Relaxed point defects in In3AsS3 (Cm)

Each is one defect in a periodic cell, named by the atoms that it adds and removes. Nearby atoms may have rearranged, and its site needn't be the most stable one. Unless it was free, the lattice is the bulk crystal's, which may come from another functional.

One In vacancy (As8In23S24, charge +1), loosely relaxed in r2SCAN+rVV10:
55
Lattice="1.3546 8.1171 -6.9291 1.3546 -8.1171 -6.9291 -13.6337 0 0.1249" pbc="T T T"
S 1.155 0.015 -11.843
S -5.457 -2.029 -11.565
S -5.474 1.983 -11.56
In 1.779 -1.893 -10.528
In 1.795 1.917 -10.52
In -4.819 -4.092 -10.3
In -4.826 4.049 -10.296
In -4.74 -0.017 -10.245
S -9.349 -2.007 -9.979
S -9.34 2.025 -9.953
S -2.354 -4.11 -9.863
S -2.359 4.111 -9.87
S -2.312 0.009 -9.792
In -8.867 -4.071 -8.646
In -8.868 4.086 -8.589
As 0.554 -6.272 -8.456
In -8.81 0.005 -8.506
As 0.567 6.276 -8.457
In -2.203 -6.211 -8.41
In -2.186 6.207 -8.444
In -1.978 -2.077 -8.313
In -1.972 2.073 -8.309
As -6.292 -4.074 -8.175
As 0.646 -2.153 -8.209
As 0.653 2.16 -8.199
As -6.286 3.997 -8.162
As -6.226 -0.036 -8.127
In -12.118 0.001 -6.858
In -5.554 -6.136 -6.797
In -12.107 -4.26 -6.819
In -12.109 4.275 -6.807
In -5.538 6.047 -6.797
In -5.413 -2.074 -6.749
In -5.401 1.979 -6.74
S -9.775 -4.766 -6.491
S -9.781 4.716 -6.427
S -9.781 -0.049 -6.302
S -3.193 6.309 -6.28
S -3.197 -6.063 -6.25
S -3.077 -2.028 -6.179
S -3.074 2.209 -6.177
S -0.144 -0.004 -5.085
S -0.114 -4.207 -5.04
S -0.137 4.222 -5.041
S -6.957 -2.117 -4.737
S -6.964 2.073 -4.749
In 0.399 -2.109 -3.84
In 0.372 2.116 -3.848
In -6.618 -0.013 -3.39
S -10.765 2.098 -3.364
S -10.753 -2.094 -3.309
S -4.102 0.017 -3.052
In -10.583 0.025 -1.952
As -8.023 -0.034 -1.154
S -13.195 0.009 -0.732

One In vacancy (As8In23S24, charge -1), loosely relaxed in r2SCAN+rVV10:
55
Lattice="1.3546 8.1171 -6.9291 1.3546 -8.1171 -6.9291 -13.6337 0 0.1249" pbc="T T T"
S 1.304 0.055 -11.996
S -5.572 1.838 -11.746
S -5.495 -2.197 -11.63
In 1.783 -1.845 -10.578
In 1.711 1.975 -10.576
In -5.108 3.923 -10.401
In -4.897 -0.133 -10.344
S -2.648 3.813 -10.099
S -9.342 -1.928 -10.022
S -9.426 2.072 -9.96
S -2.447 -0.21 -9.927
S -2.247 -4.317 -9.8
In -8.782 -3.977 -8.645
In -2.135 5.811 -8.602
In -8.923 0.056 -8.493
In -2.089 1.887 -8.508
In -9.077 4.14 -8.535
In -1.965 -2.208 -8.372
As 0.497 2.171 -8.278
As 0.982 -6.169 -8.183
As -6.182 -4.106 -8.198
As 0.639 -2.014 -8.236
As -6.316 -0.073 -8.177
As -6.483 3.958 -8.217
As 0.3 6.536 -8.186
S -11.134 -7.617 -7.223
In 1.208 4.409 -7.05
In -5.605 6.01 -6.916
In -5.394 -6.188 -6.847
In -5.39 -2.072 -6.778
In -12.231 0.13 -6.8
In -5.464 1.978 -6.841
In -12.003 -3.981 -6.702
S -3.273 6.013 -6.456
S -9.624 -4.067 -6.383
S -10.058 4.44 -6.366
S -3.052 -6.299 -6.279
S -9.876 0.096 -6.285
S -3.124 2.008 -6.334
S -3.053 -2.093 -6.225
S -0.035 -4.007 -4.94
S -0.102 0.124 -4.911
S -0.221 4.214 -4.937
S -6.943 -2.098 -4.779
S -6.895 2.009 -4.749
In 0.531 2.218 -3.695
In 0.25 -1.959 -3.461
In -6.456 -0.059 -3.37
S -10.593 2.236 -3.357
In -6.041 3.927 -3.387
S -10.84 -1.969 -3.142
S -3.989 -0.133 -3.068
In -10.543 0.207 -1.84
In -3.172 1.61 -1.422
As -7.95 -0.015 -1.221

One In vacancy (As8In23S24, charge -3), loosely relaxed in r2SCAN+rVV10:
55
Lattice="1.3546 8.1171 -6.9291 1.3546 -8.1171 -6.9291 -13.6337 0 0.1249" pbc="T T T"
S -8.583 0.013 -13.217
S 1.268 -0.003 -11.79
S -5.605 -2.048 -11.721
S -5.61 2.05 -11.727
In 1.833 -2.039 -10.424
In 1.836 2.036 -10.423
S -2.571 0.002 -10.086
S -2.557 -4.068 -10.031
S -2.558 4.068 -10.031
S -9.365 -2.046 -9.917
S -9.361 2.043 -9.92
As -6.12 -0.002 -8.739
In -2.229 -1.903 -8.625
In -2.228 1.908 -8.622
In -2.198 -6.059 -8.546
In -8.85 -4.066 -8.451
In -8.85 4.064 -8.457
In -2.199 6.059 -8.545
In -8.681 -0.001 -8.399
As 0.432 -6.092 -8.275
As 0.412 -2.038 -8.27
As 0.414 2.036 -8.27
As 0.433 6.089 -8.275
As -6.269 -4.087 -8.243
As -6.269 4.078 -8.246
In -5.521 -1.857 -7.042
In -5.516 1.853 -7.04
In -12.245 -0.001 -6.859
In -12.273 -4.045 -6.824
In -12.27 4.045 -6.825
In -5.492 -6.05 -6.711
In -5.494 6.044 -6.712
S -3.178 -2.125 -6.413
S -3.175 2.13 -6.41
S -3.092 -6.137 -6.334
S -9.94 -4.086 -6.293
S -9.922 0.01 -6.307
S -9.936 4.109 -6.297
S -3.094 6.139 -6.334
S -0.116 -4.057 -4.878
S -6.941 -1.967 -4.899
S -0.115 -0.003 -4.906
S -6.938 1.965 -4.898
S -0.117 4.052 -4.881
In -6.407 -4.064 -3.623
In -6.406 4.064 -3.62
In 0.46 -2.02 -3.532
In -6.391 -0.001 -3.498
In 0.457 2.018 -3.533
S -3.907 -0.002 -3.098
S -10.718 -2.012 -3.022
S -10.721 2.013 -3.02
In -10.208 0 -1.512
As -7.625 -0.003 -1.227
In -13.625 0 0.116

One In vacancy (As8In23S24, charge -2, atomic moments summing to 0.6 μB), loosely relaxed in r2SCAN+rVV10:
55
Lattice="1.3546 8.1171 -6.9291 1.3546 -8.1171 -6.9291 -13.6337 0 0.1249" pbc="T T T"
S 1.252 0.024 -11.943
S -5.621 1.921 -11.777
S -5.564 -2.091 -11.731
In 1.703 1.955 -10.557
In 1.74 -1.886 -10.546
In -4.948 -0.065 -10.394
S -2.618 3.906 -10.09
S -9.368 -1.957 -10.035
S -2.503 -0.11 -9.986
S -9.414 2.061 -10.013
S -2.413 -4.153 -9.92
In -8.889 -4.009 -8.6
In -9.048 4.107 -8.566
In -2.055 5.922 -8.583
In -2.025 -2.12 -8.453
In -8.967 0.034 -8.536
In -2.085 1.959 -8.535
In -1.812 -6.269 -8.363
As 0.5 2.091 -8.251
As -6.282 -4.064 -8.234
As 0.573 -2.092 -8.219
As -6.353 -0.036 -8.217
As -6.441 4.023 -8.239
As 0.423 6.458 -8.144
As 1.006 -6.49 -7.974
In 1.248 4.295 -7
S -10.704 -7.688 -6.941
In -5.441 -6.124 -6.893
In -5.479 2.018 -6.885
In -5.519 6.072 -6.928
In -12.093 -4.172 -6.777
In -5.421 -2.045 -6.841
In -12.265 0.031 -6.773
S -9.733 -3.823 -6.355
S -3.142 1.945 -6.369
S -10.001 4.283 -6.372
S -3.2 5.911 -6.43
S -3.136 -6.28 -6.298
S -3.089 -2.081 -6.288
S -9.895 0.179 -6.323
S -0.067 -4.054 -4.933
S -0.148 4.103 -4.859
S -6.937 -2.057 -4.815
S -0.079 0.067 -4.849
S -6.912 2.031 -4.797
In -6.426 -4.137 -3.498
In 0.3 -2.034 -3.452
In 0.503 2.12 -3.475
In -6.185 4.022 -3.451
In -6.364 -0.02 -3.43
S -10.594 2.174 -3.28
S -10.786 -2.003 -3.166
S -3.941 -0.077 -3.042
In -10.441 0.12 -1.761
As -7.841 -0.002 -1.29

One As vacancy (As7In24S24, charge +1), relaxed in r2SCAN+rVV10:
55
Lattice="1.3546 8.1171 -6.9291 1.3546 -8.1171 -6.9291 -13.6337 0 0.1249" pbc="T T T"
S -8.559 0.004 -13.214
S 1.223 -0.008 -11.859
S -5.615 -1.961 -11.601
S -5.611 1.946 -11.588
In 1.801 -2.053 -10.546
In 1.796 2.041 -10.545
S -2.53 -4.097 -10.056
S -9.305 -2.042 -10.069
S -2.628 -0.005 -10.078
S -9.31 2.028 -10.072
S -2.522 4.087 -10.055
In -5.164 -0.017 -9.884
In -9.254 -0.007 -8.659
In -2.08 -2.015 -8.632
In -2.085 2.005 -8.633
In -2.162 -6.081 -8.5
In -8.925 -4.076 -8.49
In -8.931 4.063 -8.498
In -2.16 6.078 -8.5
As 0.457 -6.095 -8.285
As 0.52 -2.029 -8.306
As 0.515 2.021 -8.305
As -6.325 4.084 -8.261
As 0.458 6.088 -8.284
As -6.326 -4.071 -8.222
In -5.425 -1.893 -7.092
In -5.418 1.975 -7.035
In -12.242 -4.078 -6.832
In -12.223 -0.002 -6.811
In -12.242 4.071 -6.834
In -5.481 -6.124 -6.72
In -5.483 6.12 -6.728
S -3.125 -1.942 -6.451
S -9.812 0.004 -6.366
S -3.115 1.911 -6.44
S -3.12 -6.044 -6.292
S -9.906 -3.976 -6.302
S -9.903 3.983 -6.306
S -3.123 6.02 -6.295
S -6.884 -1.975 -4.979
S -6.901 1.984 -4.954
S -0.138 -4.045 -4.936
S -0.085 -0.004 -4.925
S -0.135 4.034 -4.938
In -6.334 -4.018 -3.576
In 0.45 -2.035 -3.556
In 0.453 2.028 -3.554
In -6.337 -0.004 -3.528
In -6.351 4.022 -3.543
S -10.713 -2.034 -3.061
S -3.888 -0.004 -3.065
S -10.71 2.024 -3.058
In -10.29 -0.006 -1.548
As -7.682 -0.001 -1.292
In -13.601 -0.002 0.099

One As vacancy (As7In24S24, charge -1), relaxed in r2SCAN+rVV10:
55
Lattice="1.3546 8.1171 -6.9291 1.3546 -8.1171 -6.9291 -13.6337 0 0.1249" pbc="T T T"
S -8.546 -0.01 -13.211
S -5.634 -2.162 -11.811
S 1.296 -0.01 -11.75
S -5.464 1.838 -11.674
In 1.622 2.082 -10.385
S -2.411 -0.152 -10.28
In -11.402 -1.878 -10.247
In -5.027 -0.315 -10.127
S -2.631 3.943 -9.989
S -9.559 2.078 -9.879
S -9.005 -1.751 -9.637
In -1.843 -2.187 -8.892
In -9.044 4.246 -8.662
In -2.082 -6.127 -8.572
In -2.419 1.777 -8.644
As -6.449 4.114 -8.485
In -2.195 6.014 -8.52
In -8.699 -3.916 -8.269
As 0.691 -2.03 -8.305
As 0.524 -5.995 -8.22
As 0.191 2.076 -8.195
As 0.403 6.158 -8.232
As -6.096 -3.855 -8.051
In -8.774 0.347 -8.067
In -4.931 -1.407 -7.322
In -6.404 1.75 -7.301
In 1.317 4.094 -6.95
In 1.228 0.076 -6.893
In -5.506 5.984 -6.888
In -12.245 -8.046 -6.776
In -5.376 -6.084 -6.817
S -4.007 1.186 -6.79
In -12.148 -4.006 -6.688
S -2.803 -2.386 -6.688
S -3.022 -6.409 -6.381
S -9.954 4.112 -6.424
S -3.179 5.649 -6.357
S -9.817 -4.059 -6.124
S -10.129 0.123 -6.063
S -6.579 -1.9 -5.208
S -0.143 -3.976 -4.865
S -0.266 0.195 -4.829
S -7.117 2.017 -4.804
S 0.077 4.229 -4.756
In -6.399 -4.014 -3.764
In -6.37 -0.015 -3.595
In 0.316 -1.885 -3.544
In 0.581 2.142 -3.462
In -6.373 3.98 -3.485
S -3.842 3.85 -3.311
S -10.838 -1.818 -3.134
S -3.897 -0.086 -3.088
S -10.602 2.215 -2.918
In -10.24 0.099 -1.535
As -7.632 -0.015 -1.313

One As vacancy (As7In24S24, charge -3), relaxed in r2SCAN+rVV10:
55
Lattice="1.3546 8.1171 -6.9291 1.3546 -8.1171 -6.9291 -13.6337 0 0.1249" pbc="T T T"
S -8.629 0.002 -13.214
S -5.587 -2.054 -11.765
S 1.202 -0.009 -11.83
S -5.558 1.987 -11.722
In 1.84 -2.057 -10.492
In 1.833 2.04 -10.489
S -2.57 -4.052 -10.111
S -9.38 -2.113 -10.072
S -2.452 0.001 -10.118
S -9.385 2.11 -10.087
S -2.56 4.052 -10.112
In -5.258 -0.07 -9.965
In -2.139 -1.975 -8.63
In -2.154 1.977 -8.627
In -8.905 -3.989 -8.508
In -8.362 0.009 -8.524
In -8.905 3.984 -8.522
As 0.447 -6.093 -8.327
As 0.467 -2.03 -8.307
As 0.457 2.008 -8.304
As 0.45 6.075 -8.324
As -6.321 -3.728 -8.092
As -6.313 3.739 -8.144
In 1.353 -4.053 -6.963
In 1.359 4.031 -6.967
In -5.427 -1.363 -6.926
In -12.152 -0.01 -6.866
In -5.485 -5.904 -6.814
In -5.463 1.463 -6.818
In -5.481 5.891 -6.832
S -3.156 -2.233 -6.476
S -3.154 2.268 -6.463
S -3.108 -6.149 -6.44
S -9.85 0.006 -6.423
S -3.111 6.166 -6.439
S -9.946 -4.169 -6.332
S -9.938 4.169 -6.344
S -0.156 -4.03 -4.923
S -0.081 -0.007 -4.923
S -0.15 4.013 -4.927
S -6.928 -2.024 -4.808
S -6.978 2.037 -4.749
In 0.508 -2.027 -3.57
In 0.51 2.015 -3.57
In -6.427 -4.091 -3.498
In -6.494 -0.009 -3.428
In -6.443 4.098 -3.446
S -3.969 -0.001 -3.178
S -10.668 -2.018 -3.031
S -10.668 2.013 -3.025
In -3.514 -2.047 -1.714
In -3.518 2.046 -1.717
In -10.261 -0.003 -1.51
As -7.679 -0.004 -1.141
In -0.037 -0.007 -0.023

One As vacancy (As7In24S24, charge -2, atomic moments summing to 0.6 μB), relaxed in r2SCAN+rVV10:
55
Lattice="1.3546 8.1171 -6.9291 1.3546 -8.1171 -6.9291 -13.6337 0 0.1249" pbc="T T T"
S -8.639 0.011 -13.174
S 1.169 -0.004 -11.886
S -5.626 -2.091 -11.745
S -5.616 2.043 -11.73
In 1.758 -2.073 -10.559
In 1.747 2.07 -10.559
In -5.058 -4.017 -10.315
In -5.051 4.005 -10.343
S -9.419 -2.19 -10.238
S -9.429 2.191 -10.247
In -5.547 -0.037 -10.075
S -2.559 -4.001 -10.006
S -2.556 3.997 -10.007
S -2.801 0.001 -9.908
In -8.441 0.007 -9.115
In -2.148 -6.073 -8.608
In -2.15 6.07 -8.608
In -8.892 -3.929 -8.489
In -2.175 -1.954 -8.476
In -2.183 1.956 -8.468
In -8.894 3.926 -8.499
As 0.474 -6.102 -8.39
As 0.473 6.099 -8.391
As 0.472 -1.968 -8.324
As 0.465 1.964 -8.32
As -6.306 3.692 -8.078
As -6.308 -3.708 -8.044
In 1.332 -4.051 -7.034
In -11.878 -0.001 -7.003
In 1.335 4.049 -7.038
In -5.473 -5.907 -6.785
In -5.452 -1.43 -6.761
S -9.486 0.013 -6.839
In -5.473 5.875 -6.794
In -5.466 1.445 -6.729
S -3.099 -6.117 -6.398
S -3.103 6.118 -6.399
S -9.976 -3.979 -6.338
S -3.154 -2.168 -6.297
S -3.161 2.182 -6.289
S -9.972 3.999 -6.346
S -0.18 -3.996 -4.989
S 0.207 -0.001 -5.044
S -0.172 3.993 -4.989
S -6.955 -2.037 -4.701
S -6.971 2.03 -4.679
In 0.564 -2.029 -3.626
In 0.567 2.027 -3.625
In -6.482 -0.008 -3.344
S -3.964 -0.002 -3.137
S -10.635 -2.04 -2.963
S -10.633 2.04 -2.959
In -10.25 -0.002 -1.461
As -7.673 -0.013 -1.067
In -0.034 -0.001 -0.049

One S vacancy (As8In24S23, charge -2), loosely relaxed in r2SCAN+rVV10:
55
Lattice="1.3546 8.1171 -6.9291 1.3546 -8.1171 -6.9291 -13.6337 0 0.1249" pbc="T T T"
In -9.93 0.027 -13.045
S 1.039 0.001 -11.857
S -5.536 -2.023 -11.79
S -5.539 2.022 -11.787
In 1.636 -1.963 -10.514
In 1.636 1.966 -10.512
In -4.962 0 -10.428
S -9.475 -1.992 -10.073
S -9.474 1.988 -10.07
S -2.469 -4.063 -9.999
S -2.509 0.002 -10.003
S -2.467 4.062 -9.996
In -8.994 -4.101 -8.694
In -8.993 4.093 -8.675
In -9.003 -0.001 -8.58
In -1.95 -6.121 -8.493
In -2.097 -2.035 -8.496
In -2.094 2.037 -8.491
In -1.941 6.121 -8.49
As -6.383 -4.054 -8.286
As -6.391 -0.001 -8.269
As -6.38 4.051 -8.28
As 0.489 -2.036 -8.199
As 0.492 2.049 -8.194
As 0.624 -6.386 -8.107
As 0.635 6.394 -8.109
In -5.486 -6.156 -7.004
In 1.318 -4.177 -6.954
In -5.476 6.154 -7.001
In -5.498 -2.041 -6.909
In -5.497 2.038 -6.906
In 1.324 4.19 -6.945
In -12.264 0.006 -6.703
S -9.909 -4.259 -6.456
S -3.168 -6.026 -6.403
S -9.904 4.226 -6.434
S -3.159 6.032 -6.399
S -3.168 -1.984 -6.345
S -9.881 -0.015 -6.344
S -3.167 1.982 -6.341
S -0.211 -4.086 -4.908
S -0.21 4.083 -4.904
S -6.912 -2.035 -4.82
S -0.126 -0.005 -4.831
S -6.913 2.029 -4.819
In -6.283 -4.067 -3.493
In 0.424 -2.097 -3.48
In 0.422 2.089 -3.478
In -6.285 4.066 -3.496
S -10.72 -2.179 -3.369
In -6.317 -0.002 -3.424
S -10.723 2.167 -3.384
S -3.849 -0.002 -3.091
In -10.713 -0.004 -1.643
As -7.901 -0.005 -1.383

One S vacancy (As8In24S23, charge -4), relaxed in r2SCAN+rVV10:
55
Lattice="1.3546 8.1171 -6.9291 1.3546 -8.1171 -6.9291 -13.6337 0 0.1249" pbc="T T T"
S -8.464 -0.007 -13.052
In -10.969 0 -12.998
S -5.569 -2.044 -11.782
S -5.566 2.053 -11.778
In 1.836 -1.852 -11.052
In 1.844 1.841 -11.047
In -5.038 0.003 -10.433
S -2.555 -4.068 -9.998
S -2.586 0.002 -10.005
S -2.55 4.075 -9.994
S -9.318 -2.074 -9.867
S -9.318 2.065 -9.861
As 0.606 -2.013 -8.608
As 0.604 2.017 -8.61
In -1.979 -6.098 -8.535
In -1.987 -2.024 -8.526
In -8.983 -0.006 -8.468
In -1.989 2.029 -8.522
In -1.973 6.107 -8.531
In -9.004 -4.063 -8.398
In -9.003 4.059 -8.397
As 0.58 -6.317 -8.196
As -6.358 -4.093 -8.2
As -6.357 0.002 -8.215
As -6.356 4.096 -8.198
As 0.59 6.318 -8.199
In 1.255 -4.033 -7.082
In 1.352 0.005 -7.101
In 1.257 4.035 -7.081
In -5.4 -6.121 -6.887
In -5.417 -2.038 -6.907
In -5.418 2.043 -6.906
In -5.395 6.125 -6.884
S -3.065 -6.131 -6.352
S -3.085 -2.045 -6.363
S -3.086 2.032 -6.36
S -9.955 -0.004 -6.268
S -3.06 6.117 -6.35
S -10.036 -4.068 -6.237
S -10.035 4.065 -6.236
S -0.205 -3.939 -5.031
S -0.107 0.003 -5.044
S -0.209 3.921 -5.035
S -6.937 -2.032 -4.868
S -6.938 2.036 -4.867
In 0.365 -2.008 -3.605
In 0.368 2.003 -3.596
In -6.357 -4.038 -3.48
In -6.371 0.002 -3.491
In -6.362 4.047 -3.483
S -3.91 0.001 -3.099
S -10.761 -2.017 -2.958
S -10.76 2.009 -2.957
In -10.428 -0.004 -1.446
As -7.752 -0.001 -1.293

One S vacancy (As8In24S23, charge -1, atomic moments summing to 0.6 μB), relaxed in r2SCAN+rVV10:
55
Lattice="1.3546 8.1171 -6.9291 1.3546 -8.1171 -6.9291 -13.6337 0 0.1249" pbc="T T T"
In -10.228 0.027 -13.57
S 1.327 -0.001 -11.953
S -5.573 -2.022 -11.755
S -5.575 2.026 -11.754
In 1.749 -2.004 -10.551
In 1.749 2.002 -10.549
In -4.972 0.002 -10.407
S -2.512 -4.073 -9.999
S -9.399 -2.034 -10.014
S -2.514 0.002 -10.011
S -9.399 2.018 -10.006
S -2.508 4.075 -9.992
In -8.965 -4.122 -8.603
In -8.961 4.105 -8.592
In -2.049 -6.122 -8.499
In -2.11 -2.037 -8.511
In -8.962 -0.009 -8.532
In -2.109 2.038 -8.506
In -2.04 6.127 -8.495
As 0.494 -2.014 -8.288
As 0.496 2.035 -8.286
As 0.545 -6.258 -8.225
As -6.365 -4.063 -8.228
As -6.36 -0.001 -8.229
As -6.359 4.061 -8.223
As 0.556 6.28 -8.221
In 1.326 -4.118 -7.005
In 1.33 4.141 -7
In -5.469 -6.128 -6.913
In -5.477 -2.033 -6.868
In -5.476 2.033 -6.865
In -5.46 6.13 -6.91
In -12.253 0.012 -6.779
S -9.943 -4.332 -6.402
S -9.936 4.283 -6.387
S -3.138 -6.081 -6.345
S -3.137 -2.013 -6.337
S -9.897 -0.025 -6.317
S -3.135 2.013 -6.332
S -3.131 6.087 -6.341
S -0.172 -4.072 -4.948
S -0.144 -0.004 -4.916
S -0.173 4.069 -4.947
S -6.956 -2.039 -4.817
S -6.958 2.035 -4.817
In 0.422 -2.064 -3.558
In 0.421 2.057 -3.56
In -6.325 -4.056 -3.473
In -6.33 4.058 -3.476
In -6.408 -0.001 -3.432
S -10.723 -2.079 -3.222
S -10.723 2.058 -3.231
S -3.933 0 -3.083
In -10.579 -0.01 -1.536
As -7.867 -0.003 -1.288

One S vacancy (As8In24S23, charge -3, atomic moments summing to 0.6 μB), relaxed in r2SCAN+rVV10:
55
Lattice="1.3546 8.1171 -6.9291 1.3546 -8.1171 -6.9291 -13.6337 0 0.1249" pbc="T T T"
S -8.548 0.004 -13.053
In -11.039 -0.005 -13.006
S -5.561 -2.044 -11.76
S -5.566 2.048 -11.755
In 1.879 -1.916 -11.072
In 1.878 1.901 -11.064
In -5.034 0.002 -10.403
S -2.546 -4.083 -10.017
S -2.577 0.001 -10.033
S -2.546 4.081 -10.015
S -9.31 -2.073 -9.883
S -9.31 2.072 -9.875
In -1.988 -2.025 -8.56
As 0.607 -2.009 -8.644
In -1.99 2.028 -8.556
As 0.604 2.016 -8.637
In -2.003 -6.1 -8.533
In -8.985 -0.001 -8.477
In -1.994 6.102 -8.538
In -8.999 -4.058 -8.401
In -9 4.058 -8.393
As 0.562 -6.278 -8.192
As -6.356 -4.084 -8.182
As -6.362 0.002 -8.195
As -6.356 4.09 -8.178
As 0.571 6.276 -8.206
In 1.268 -4.001 -7.09
In 1.344 0.005 -7.124
In 1.265 4.006 -7.084
In -5.404 -6.112 -6.865
In -5.407 -2.031 -6.892
In -5.409 2.038 -6.891
In -5.392 6.118 -6.865
S -3.065 -2.044 -6.392
S -3.068 2.035 -6.388
S -3.066 -6.134 -6.347
S -9.974 -0.004 -6.285
S -3.053 6.131 -6.349
S -10.037 -4.062 -6.242
S -10.039 4.067 -6.234
S -0.202 -3.902 -5.041
S -0.103 -0.001 -5.046
S -0.204 3.885 -5.032
S -6.924 -2.032 -4.846
S -6.925 2.031 -4.844
In 0.391 -1.993 -3.596
In 0.393 1.977 -3.582
In -6.359 -4.041 -3.455
In -6.39 -0.001 -3.458
In -6.358 4.045 -3.459
S -3.925 0.002 -3.101
S -10.749 -2.014 -2.955
S -10.749 2.006 -2.956
In -10.439 -0.004 -1.429
As -7.765 -0.001 -1.26

One interstitial In atom (As8In25S24, charge +1), relaxed in r2SCAN+rVV10:
57
Lattice="1.3546 8.1171 -6.9291 1.3546 -8.1171 -6.9291 -13.6337 0 0.1249" pbc="T T T"
S -8.501 0.528 -13.231
S 1.228 0.004 -11.895
S -5.584 -2.089 -11.77
S -5.359 1.992 -11.753
In 1.83 -2.028 -10.55
In 1.736 2.004 -10.496
In -4.989 -0.08 -10.406
In -4.835 4.045 -10.338
S -9.304 -1.891 -10.235
S -2.496 -4.026 -10.142
S -2.533 0.066 -10.069
S -2.401 4.102 -9.976
S -9.466 2.013 -9.782
In -8.815 -4.042 -8.96
In -2.165 -1.991 -8.627
In -2.11 2.028 -8.486
In -2.038 6.155 -8.491
As 0.481 -6.238 -8.38
As 0.415 -1.987 -8.394
In -8.957 -0.115 -8.438
As 0.483 1.976 -8.255
In -8.878 4.074 -8.339
As 0.571 6.058 -8.251
As -6.316 -4.198 -8.242
As -6.352 -0.105 -8.217
As -6.262 3.941 -8.174
In 1.146 -4.111 -7.158
S -10.123 -3.465 -6.977
In -5.311 -6.254 -6.921
In -5.421 -2.156 -6.908
In -12.238 -0.08 -6.813
In -5.416 1.875 -6.827
In -12.215 3.985 -6.8
In -5.358 5.943 -6.809
In -12.156 8.079 -6.78
S -3.011 -5.836 -6.445
S -3.092 -1.903 -6.413
S -9.916 0.146 -6.25
S -3.095 2.15 -6.302
S -3.047 6.321 -6.314
S -9.91 4.306 -6.187
S -0.016 -4.058 -4.928
S -0.143 -0.055 -4.939
S -0.131 4.039 -4.932
In -9.216 -4.465 -4.756
S -6.873 -2.112 -4.829
S -6.961 1.963 -4.833
In 0.507 -2.023 -3.555
In 0.475 1.995 -3.638
In -6.326 -0.048 -3.501
In -6.315 3.999 -3.509
S -10.664 1.958 -3.262
S -3.86 -0.013 -3.157
S -10.674 -1.998 -2.939
In -3.456 2.047 -1.73
In -10.216 0.101 -1.549
As -7.635 -0.148 -1.279

One interstitial In atom (As8In25S24, charge +3), relaxed in r2SCAN+rVV10:
57
Lattice="1.3546 8.1171 -6.9291 1.3546 -8.1171 -6.9291 -13.6337 0 0.1249" pbc="T T T"
S -8.57 -0.148 -13.276
S 1.158 -0.029 -11.932
S -5.622 -1.959 -11.821
S -5.646 2.086 -11.829
In 1.757 -2.019 -10.567
In 1.695 2.005 -10.605
In -5.022 0.072 -10.478
In -4.98 -3.902 -10.4
S -2.537 -4.148 -10.128
S -9.387 -2.062 -10.093
S -2.56 -0.062 -10.102
S -9.441 1.99 -10.09
S -2.554 3.972 -10.12
In -8.869 -0.033 -8.71
In -8.853 4.018 -8.745
In -2.17 -2.084 -8.613
In -2.202 1.976 -8.587
In -2.16 6.013 -8.615
In -8.888 -3.966 -8.483
As 0.439 -2.098 -8.365
As 0.425 2.014 -8.362
As 0.443 6.123 -8.359
As 0.462 -6.106 -8.321
As -6.338 4.316 -8.258
As -6.32 -3.856 -8.217
As -6.343 0.171 -8.244
In 1.359 -4.086 -6.979
In 1.184 -0.043 -7.038
In -5.445 2.282 -6.988
In 1.206 4.073 -7.043
In -5.402 -5.842 -6.848
In -5.387 -1.788 -6.848
In -5.372 6.363 -6.833
S -3.145 -6.514 -6.429
S -3.116 -2.395 -6.419
S -9.968 -0.139 -6.411
S -3.211 1.658 -6.413
S -9.949 4.143 -6.438
S -3.13 5.653 -6.436
S -9.934 -4.031 -6.336
In -9.469 2.009 -5.312
S -0.209 -4.082 -5.004
S -0.185 -0.032 -4.959
S -0.161 4.043 -4.96
S -6.985 -1.978 -4.896
S -6.966 2.075 -4.824
In -6.373 -4.03 -3.556
In 0.389 -2.09 -3.639
In 0.338 2.005 -3.637
In -6.334 -0.086 -3.443
S -10.749 -2.06 -3.197
S -3.879 -0.079 -3.2
S -10.734 1.998 -3.078
In -3.509 1.963 -1.668
In -10.237 -0.186 -1.57
As -7.693 0.207 -1.291
In -13.616 0.001 0.075

One interstitial In atom (As8In25S24, charge -1), loosely relaxed in r2SCAN+rVV10:
57
Lattice="1.3546 8.1171 -6.9291 1.3546 -8.1171 -6.9291 -13.6337 0 0.1249" pbc="T T T"
S -8.566 -0.019 -13.268
S -5.003 2.023 -11.954
S 1.347 -0.214 -11.819
S -5.571 -2.026 -11.744
In -7.924 2.026 -11.566
In 0.65 2.033 -10.836
In 1.923 -2.152 -10.468
In -4.925 0.01 -10.432
S -2.455 -3.97 -10.106
S -9.268 -2.048 -9.943
S -2.521 0.054 -9.84
S -2.529 3.999 -9.829
S -10.08 2.037 -9.699
In -2.255 -6.091 -8.498
In -8.74 -4.074 -8.493
In -2.101 -2.069 -8.509
In -9.036 0.066 -8.5
In -9.037 4.006 -8.495
In -2.106 6.123 -8.5
As 0.43 -6.089 -8.328
As 0.517 -2.03 -8.308
As -6.408 0.032 -8.29
As -6.41 4.026 -8.287
As 0.512 6.083 -8.305
In -2.236 2.023 -8.199
As 0.345 2.025 -8.247
As -6.184 -4.181 -8.098
In 1.314 -4.077 -6.961
In -4.616 -6.094 -6.924
In -5.484 -1.994 -6.914
In -5.486 6.052 -6.911
In -12.247 0.017 -6.845
In -5.625 2.029 -6.82
In -12.252 4.037 -6.844
S -9.918 -4.04 -6.334
S -3.14 -2.056 -6.338
S -9.922 -0.074 -6.259
S -9.927 4.142 -6.255
S -3.145 6.144 -6.329
S -3.34 2.035 -6.093
S -2.332 -6.085 -5.817
S -0.015 -3.84 -4.897
S -0.091 0.066 -4.909
S -0.094 3.993 -4.907
S -6.923 -2.044 -4.818
S -7.009 2.026 -4.719
In -6.285 -4.079 -3.504
In 0.56 -1.906 -3.538
In 0.545 2.03 -3.523
In -6.291 -0.031 -3.427
In -6.289 4.082 -3.425
S -3.812 -0.098 -3.176
S -10.63 -2.004 -3.015
S -10.623 2.033 -3.037
In -10.098 0.023 -1.569
As -7.543 0.117 -1.174
In -0.044 0.016 -0.032
